Relaxed surfaces of Nd3LiSiS7 (P63)

Miller indices refer to the conventional cell with roughly a = 10.2 Å, c = 5.7 Å. A slab's termination, or an adsorbate's site, needn't be the most stable one. Unless it was free, the lattice is the bulk crystal's, which may come from another functional.

A (10-10) slab (4 Li, 12 Nd, 28 S and 4 Si atoms), relaxed in r2SCAN:
48
Lattice="5.7325 0 0 0 10.2053 0 0 0 32.7804" pbc="T T F"
S 4.551 3.462 7.785
S 4.485 6.939 8.301
Si 5.236 5.037 8.975
Nd 5.637 9.466 9.005
S 1.594 5.089 9.173
S 2.82 9.842 9.423
Nd 2.915 2.61 9.883
S 0.079 1.589 10.551
Nd 2.867 7.135 10.762
S 4.424 4.788 10.997
S 0.047 8.15 11.283
Li 1.472 0.041 11.997
Li 4.373 0.052 12.071
S 2.948 2.062 12.686
Nd 5.724 3.043 13.027
S 1.533 5.473 12.983
S 2.934 8.558 13.312
S 0.074 0.403 14.145
Nd 5.69 7.75 14.069
Si 2.344 5.112 14.917
S 4.439 5.105 14.932
Nd 2.844 0.571 15.124
S 1.524 3.255 15.579
S 1.523 6.622 16.195
S 4.39 8.686 16.585
S 4.39 1.847 17.201
Nd 5.71 4.532 17.656
S 1.572 10.203 17.848
Si 5.21 10.196 17.863
S 2.94 4.7 18.635
Nd 2.824 7.558 18.711
S 0.068 6.75 19.468
Nd 2.857 2.059 19.754
S 4.399 9.835 19.797
S 0.082 3.041 20.094
Li 1.507 5.051 20.709
Li 4.339 5.061 20.784
S 2.913 7.158 21.497
S 1.557 0.315 21.784
Nd 0.001 8.173 22.019
S 2.945 3.514 22.229
Nd 0.049 2.493 22.897
S 5.686 5.466 23.357
S 4.46 0.014 23.608
Si 2.37 0.066 23.806
Nd 2.771 5.842 23.775
S 1.619 8.369 24.479
S 1.685 1.64 24.995

A (10-10) slab (4 Li, 12 Nd, 28 S and 4 Si atoms), relaxed in r2SCAN:
48
Lattice="5.7325 0 0 0 10.2053 0 0 0 33.1961" pbc="T T F"
Li 4.046 0.076 7.993
S 3.164 2.188 8.526
S 1.461 5.43 8.767
S 3.075 8.464 9.11
Nd 0.017 3.004 9.179
S 0.152 0.313 9.775
Nd 5.704 7.73 9.9
Si 2.293 5.101 10.694
Nd 2.88 0.489 10.821
S 4.401 5.112 10.76
S 1.572 3.237 11.5
S 1.516 6.608 12
S 4.427 8.682 12.382
S 4.416 1.837 12.923
Nd 5.686 4.555 13.468
Si 5.24 0.003 13.638
S 1.6 10.201 13.624
S 2.946 4.728 14.461
Nd 2.852 7.575 14.544
S 0.082 6.792 15.201
Nd 2.85 2.08 15.472
S 4.42 9.875 15.584
S 0.08 3.017 15.844
Li 1.468 5.099 16.59
Li 4.334 5.107 16.606
S 2.946 7.188 17.352
S 1.554 0.33 17.612
Nd 5.716 8.125 17.724
S 2.949 3.413 17.995
Nd 5.718 2.631 18.652
S 0.08 5.477 18.735
S 4.466 0.005 19.572
Si 2.374 10.202 19.558
Nd 2.82 5.65 19.728
S 1.549 8.368 20.273
S 1.56 1.524 20.814
S 4.382 3.597 21.196
S 4.438 6.969 21.696
S 1.535 5.093 22.436
Nd 0.014 9.717 22.375
Si 5.16 5.105 22.502
Nd 2.838 2.475 23.296
S 3.018 9.892 23.421
Nd 2.883 7.201 24.018
S 0.209 1.741 24.087
S 4.328 4.776 24.429
S 0.297 8.018 24.67
Li 1.18 10.129 25.203

A (20-21) slab (6 Li, 18 Nd, 42 S and 6 Si atoms), relaxed in r2SCAN with the first 28 atoms held:
72
Lattice="10.2053 0 0 5.1027 14.4761 0 0 0 25.982" pbc="T T F"
S 5.103 3.053 10.963
S 13.243 11.817 11.222
S 8.526 0.931 11.26
Li 5.103 13.375 11.48
S 6.617 6.06 11.684
S 2.065 0.523 11.789
S 6.782 11.409 11.752
S 3.25 5.702 12.148
Nd 7.746 3.517 12.436
S 10.591 3.657 12.418
S 12.058 8.942 12.64
Si 10.205 10.003 12.601
S 8.691 8.584 13.104
Nd 4.546 10.264 13.074
Li 10.205 1.169 13.23
Nd 3.016 2.929 13.2
Si 5.103 5.935 13.184
Nd 12.292 13.794 13.19
Nd 10.762 6.458 13.316
S 10.205 11.662 13.88
Nd 7.562 13.205 13.953
S 4.764 0.608 14.062
S 4.717 13.223 14.093
S 5.441 4.101 14.225
S 5.103 7.594 14.463
S 8.14 1.881 14.722
S 8.526 5.471 14.76
Li 10.205 3.439 14.98
Li 6.848 8.754 6.952
S 12.922 11.216 7.699
S 6.561 1.501 8.1
S 7.343 10.64 8.146
Li 5.098 11.489 8.075
S 6.679 6.904 8.255
S 3.217 1.089 8.558
S 5.382 13.809 8.8
S 2.019 4.475 8.857
Nd 12.82 13.634 9.051
S 8.857 3.956 9.377
Si 10.438 5.221 9.533
Si 5.078 1.37 9.554
Nd 4.738 5.758 9.683
Nd 7.954 12.904 9.682
Nd 0.716 1.89 9.822
Nd 12.414 9.628 9.768
S 10.303 7.144 10.228
Nd 7.432 8.776 10.253
S 4.619 8.593 10.609
S 9.844 10.558 10.576
S 10.452 14.004 10.686
S 2.115 5.089 15.24
S 1.66 1.461 15.251
S 6.637 10.631 15.296
S 13.372 10.368 15.715
Nd 7.591 7.888 16.014
Si 5.024 0.301 16.179
S 12.002 13.717 16.387
Nd 9.632 0.281 16.501
Nd 10.731 11.196 16.503
Nd 2.968 7.511 16.645
S 10.426 8.432 16.551
Nd 7.326 3.833 16.687
S 8.746 13.253 16.74
Si 5.064 10.684 16.792
S 4.929 2.09 17.335
Nd 2.232 3.438 17.41
S 9.757 2.813 17.763
S 5.32 8.829 17.788
S 5.023 12.397 17.957
S 7.578 6.109 18.061
Li 10.049 6.3 18.13
S 2.273 5.831 18.644

A (21-31) slab (8 Li, 24 Nd, 56 S and 8 Si atoms), relaxed in r2SCAN with the first 39 atoms held:
96
Lattice="11.7051 0 0 1.1661 15.3048 0 0 0 26.8198" pbc="T T F"
S 12.576 14.271 11.337
S 2.909 0.612 11.587
Li 2.126 3.091 11.606
Si 6.769 13.24 11.569
S 1.385 5.63 11.669
S 4.589 7.275 11.918
Nd 6.833 5.539 11.992
S 11.35 2.495 12.1
S 10.84 8.95 12.142
S 1.837 11.083 12.102
S 9.709 5.619 12.168
Nd 6.093 9.753 12.447
S 7.715 2.693 12.552
S 5.048 12.534 12.619
S 7.795 14.731 12.623
Nd 2.06 8.284 12.754
Li 3.53 5.131 13.05
Nd 4.944 1.895 13.287
S 10.606 12.091 13.532
Nd 0.911 0.427 13.594
Nd 11.876 4.641 14.049
S 7.457 7.827 14.042
Si 0.916 11.539 13.974
S 9.626 0.302 14.074
S 2.512 3.047 14.224
Si 8.41 2.016 14.455
S 5.717 4.692 14.473
Li 4.934 7.171 14.493
S 4.192 9.71 14.555
S 7.397 11.356 14.804
Nd 9.641 9.619 14.879
S 2.452 6.576 14.986
S 1.942 13.03 15.028
S 4.644 15.163 14.988
S 0.811 9.7 15.054
Nd 8.9 13.834 15.333
S 10.523 6.773 15.438
S 6.69 1.31 15.505
S 9.436 3.507 15.509
S 8.246 9.78 7.031
S 4.744 3.691 7.655
Nd 7.951 7.422 8.078
Li 12.301 13.782 8.088
S 2.905 14.854 8.145
S 5.092 7.196 8.291
Nd 7.743 11.889 8.558
S 10.013 1.773 8.836
S 1.344 11.624 8.788
Nd 3.616 1.248 8.996
S 1.587 3.248 9.024
S 9.829 13.567 9.001
S 10.572 6.96 9.121
Si 6.116 3.332 9.17
S 7.731 4.682 9.346
S 6.505 1.319 9.357
Nd 3.091 5.461 9.443
Li 0.417 0.969 9.639
S 5.985 13.759 9.621
S 2.175 8.241 9.687
Si 4.204 8.491 9.661
S 5.023 10.377 9.834
Nd 10.787 4.077 9.946
Nd 3.186 13.023 10.224
S 7.813 8.062 10.714
Nd 11.182 11.781 10.667
Nd 9.024 0.51 10.951
S 4.768 3.793 11.016
Si 9.85 7.43 11.067
S 8.075 11.52 11.279
Nd 4.902 12.356 15.732
Li 6.391 9.162 16.1
Nd 3.709 4.61 16.412
S 0.572 0.964 16.549
Nd 7.81 6.035 16.513
Si 2.641 0.443 16.891
S 0.75 4.314 17.031
Nd 3.229 8.922 16.992
S 10.371 12.114 17.017
S 5.205 6.881 17.201
Si 11.431 6.158 17.318
S 8.662 8.921 17.41
Li 7.529 11.164 17.403
S 7.201 13.727 17.544
Nd 12.689 13.649 17.617
S 3.748 2.02 17.835
S 5.221 10.565 17.766
Nd 10.093 2.866 18.039
S 3.755 13.999 18.053
Nd 6.441 1.108 18.23
Nd 11.248 9.782 18.18
S 7.367 3.605 18.272
S 1.049 7.489 18.325
S 9.223 0.211 18.533
S 9.835 5.658 18.603
S 1.733 11.159 18.642
Li 9.246 13.466 18.593

A (10-11) slab (6 Li, 18 Nd, 42 S and 6 Si atoms), relaxed in r2SCAN with the first 28 atoms held:
72
Lattice="10.2053 0 0 5.1027 10.5344 0 0 0 30.0096" pbc="T T F"
S 8.526 1.234 12.206
Nd 4.546 6.314 12.208
S 2.065 0.673 12.569
S 5.103 3.334 12.631
S 10.205 7.365 13.432
Nd 12.292 9.605 13.49
Nd 7.562 8.796 14.014
Li 10.205 0.803 14.143
Nd 7.746 3.282 14.174
S 10.591 3.42 14.204
S 4.717 8.767 14.152
S 6.617 5.93 14.309
S 3.25 5.439 14.628
Nd 3.016 2.473 14.699
S 9.867 10.531 14.741
Si 5.103 5.313 15.683
S 8.14 0.979 15.787
Nd 10.762 5.763 15.981
S 5.441 3.238 16.056
S 1.679 0.418 16.151
S 12.058 8.331 16.169
Li 10.205 2.363 16.547
S 8.691 7.839 16.488
Si 10.205 9.345 16.484
S 8.526 4.353 17.015
Nd 14.751 9.434 17.017
S 2.065 3.792 17.379
S 5.103 6.453 17.44
S 7.52 8.054 7.867
S 10.119 3.92 8.575
Nd 12.316 5.422 9.025
Li 5.409 8.112 9.088
Nd 7.769 5.685 9.23
S 0.254 0.179 9.365
S 6.618 2.795 9.399
S 4.824 5.798 9.379
S 3.172 2.445 9.628
Nd 7.794 0.297 9.755
Nd 7.976 9.848 9.841
S 10.16 7.24 9.901
Si 5.017 2.306 10.716
Nd 10.735 2.588 11.049
S 5.303 0.184 11.114
S 13.212 8.409 11.079
S 6.879 7.823 11.403
S 8.716 4.708 11.739
S 12.11 5.035 11.684
Si 10.268 6.162 11.715
Li 5.138 9.682 11.715
S 5.06 0.043 18.218
Nd 7.2 2.306 18.214
S 9.744 1.272 18.838
Nd 2.391 1.382 18.831
Li 10.19 3.976 18.895
S 10.683 6.498 18.927
Nd 7.721 6.456 19.161
S 6.536 9.097 19.189
Nd 3.085 5.588 19.437
S 13.365 8.531 19.557
S 4.788 3.115 19.696
S 8.094 3.97 20.441
Nd 10.626 8.891 20.516
Si 5.032 8.551 20.667
S 11.744 3.565 20.956
S 5.335 6.485 21.029
Si 5.008 1.642 21.107
Li 10.017 5.378 21.166
S 3.45 0.421 21.488
Nd 9.614 1.939 21.451
S 6.83 0.828 21.562
S 8.846 7.356 21.629
S 4.979 9.84 22.293
